Relaxed surfaces of HfZr2C3 (P-3m1)

Miller indices refer to the conventional cell with roughly a = 3.3 Å, c = 8.1 Å. A slab's termination, or an adsorbate's site, needn't be the most stable one. Unless it was free, the lattice is the bulk crystal's, which may come from another functional.

A (10-12) slab (15 C, 5 Hf and 10 Zr atoms), relaxed in r2SCAN:
30
Lattice="3.3146 0 0 0 9.9459 0 0 0 24.4062" pbc="T T F"
C 0 3.32 7.527
C 0 9.917 7.53
Zr 1.657 1.65 7.582
Zr 1.657 4.99 7.596
C 0 6.658 7.551
Hf 1.657 8.284 7.625
C 1.657 1.66 9.833
C 1.657 8.268 9.841
Zr 0 3.326 9.872
C 1.657 4.995 9.852
Hf 0 6.629 9.881
Zr 0 9.943 9.875
C 0 0.002 12.203
Zr 1.657 1.67 12.206
C 0 3.34 12.215
Hf 1.657 4.975 12.203
C 0 6.61 12.192
Zr 1.657 8.28 12.201
Zr 0 0.007 14.531
Hf 0 3.321 14.525
Zr 0 6.624 14.534
C 1.657 1.682 14.565
C 1.657 4.955 14.554
C 1.657 8.29 14.574
Hf 1.657 1.666 16.781
Zr 1.657 4.96 16.811
Zr 1.657 8.3 16.824
C 0 0.033 16.876
C 0 3.292 16.855
C 0 6.63 16.88
